Relaxed surfaces of ScNb2B6 (P6/mmm)

Miller indices refer to the conventional cell with roughly a = 3.1 Å, c = 10.1 Å. A slab's termination, or an adsorbate's site, needn't be the most stable one. Unless it was free, the lattice is the bulk crystal's, which may come from another functional.

A (0001) slab (12 B, 4 Nb and 2 Sc atoms), relaxed in RPBE:
18
Lattice="3.1228 0 0 0 5.4088 0 0 0 25.1385" pbc="T T F"
Sc 0 0 7.584
B 1.561 0.946 9.161
B 0 1.816 9.227
B 0 3.593 9.227
B 1.561 4.463 9.161
Nb 0 0 10.91
Nb 1.561 2.704 10.932
B 1.561 0.905 12.558
B 0 1.8 12.581
B 0 3.609 12.581
B 1.561 4.504 12.558
Nb 0 0 14.207
Nb 1.561 2.704 14.228
B 1.561 0.888 15.911
B 1.561 4.52 15.911
B 0 1.758 15.977
B 0 3.65 15.977
Sc 1.561 2.704 17.554

A (0001) slab with CO added as an adsorbate (24 B, 1 C, 8 Nb, 1 O and 4 Sc atoms), relaxed in RPBE with the first 26 atoms held:
38
Lattice="3.1228 5.4088 0 -3.1228 5.4088 0 0 0 25.1385" pbc="T T F"
Sc 0 0 6.334
Sc 0 5.409 6.334
B -1.561 4.463 7.911
B 1.561 4.463 7.911
B -1.561 6.355 7.911
B 1.561 6.355 7.911
B 0 1.816 7.977
B 0 3.593 7.977
B 0 7.225 7.977
B 0 9.002 7.977
Nb 0 0 9.66
Nb -1.561 2.704 9.682
Nb 1.561 2.704 9.682
Nb 0 5.409 9.66
B 0 1.8 11.331
B 0 3.609 11.331
B -1.561 4.504 11.308
B 1.561 4.504 11.308
B -1.561 6.314 11.308
B 1.561 6.314 11.308
B 0 7.208 11.331
B 0 9.018 11.331
Nb 0 0 12.957
Nb -1.561 2.704 12.978
Nb 1.561 2.704 12.978
Nb 0 5.409 12.957
B -0.001 1.759 14.704
B 0 3.65 14.703
B -1.566 4.519 14.655
B 1.567 4.525 14.655
B -1.556 6.292 14.655
B 1.557 6.299 14.655
B -0.003 7.174 14.724
B -0.003 9.053 14.724
Sc -1.511 2.704 16.345
Sc 1.508 2.705 16.332
C -0.07 2.705 17.967
O 1.053 2.706 18.481

A (0001) slab with CO added as an adsorbate (24 B, 1 C, 8 Nb, 1 O and 4 Sc atoms), relaxed in RPBE with the first 26 atoms held:
38
Lattice="3.1228 5.4088 0 -3.1228 5.4088 0 0 0 25.1385" pbc="T T F"
Sc 0 0 6.334
Sc 0 5.409 6.334
B -1.561 4.463 7.911
B 1.561 4.463 7.911
B -1.561 6.355 7.911
B 1.561 6.355 7.911
B 0 1.816 7.977
B 0 3.593 7.977
B 0 7.225 7.977
B 0 9.002 7.977
Nb 0 0 9.66
Nb -1.561 2.704 9.682
Nb 1.561 2.704 9.682
Nb 0 5.409 9.66
B 0 1.8 11.331
B 0 3.609 11.331
B -1.561 4.504 11.308
B 1.561 4.504 11.308
B -1.561 6.314 11.308
B 1.561 6.314 11.308
B 0 7.208 11.331
B 0 9.018 11.331
Nb 0 0 12.957
Nb -1.561 2.704 12.978
Nb 1.561 2.704 12.978
Nb 0 5.409 12.957
B -1.561 6.323 14.584
B -0.007 1.778 14.698
B 0.014 3.647 14.711
B -1.561 4.543 14.701
B 1.561 4.522 14.67
B 1.561 6.296 14.679
B 0.007 7.187 14.698
B -0.014 9.056 14.711
Sc -1.561 2.754 16.306
Sc -1.561 7.982 16.336
C -1.561 4.764 17.233
O -1.561 5.908 17.621
